Relaxed crystal structures

K2CrF6 (Fm-3m), relaxed in r2SCAN+U:
{"group": "Fm-3m", "cell": {"a": 8.148}, "sites": [["K", "8c", 0.25, 0.25, 0.25], ["Cr", "4a", 0, 0, 0], ["F", "24e", 0.224, 0, 0]]}

RbCrF3 (I4/mcm), relaxed in r2SCAN+U:
{"group": "I4/mcm", "cell": {"a": 6.154, "c": 8.094}, "sites": [["Rb", "4a", 0, 0, 0.25], ["Cr", "4d", 0, 0.5, 0], ["F", "4b", 0, 0.5, 0.25], ["F", "8h", 0.2264, 0.7264, 0]]}

RbPdCrF6 (F-43m), relaxed in r2SCAN+U:
{"group": "F-43m", "cell": {"a": 8.188}, "sites": [["Rb", "4c", 0.25, 0.25, 0.25], ["Pd", "4a", 0, 0, 0], ["Cr", "4b", 0.5, 0.5, 0.5], ["F", "24f", 0.265, 0, 0]]}

KPdCrF6 (R3), relaxed in r2SCAN+U:
{"group": "R3", "cell": {"a": 5.75, "c": 14.053}, "sites": [["K", "3a", 0, 0, 0.25], ["Pd", "3a", 0, 0, 0], ["Cr", "3a", 0, 0, 0.5], ["F", "9b", 0.1965, 0.3531, 0.0881], ["F", "9b", 0.8037, 0.6469, 0.9119]]}

RbPtCrF6 (F-43m), relaxed in r2SCAN+U:
{"group": "F-43m", "cell": {"a": 8.261}, "sites": [["Rb", "4c", 0.25, 0.25, 0.25], ["Pt", "4a", 0, 0, 0], ["Cr", "4b", 0.5, 0.5, 0.5], ["F", "24f", 0.2666, 0, 0]]}

TlPdCrF6 (F-43m), relaxed in r2SCAN+U:
{"group": "F-43m", "cell": {"a": 8.203}, "sites": [["Tl", "4c", 0.25, 0.25, 0.25], ["Pd", "4a", 0, 0, 0], ["Cr", "4b", 0.5, 0.5, 0.5], ["F", "24f", 0.2652, 0, 0]]}
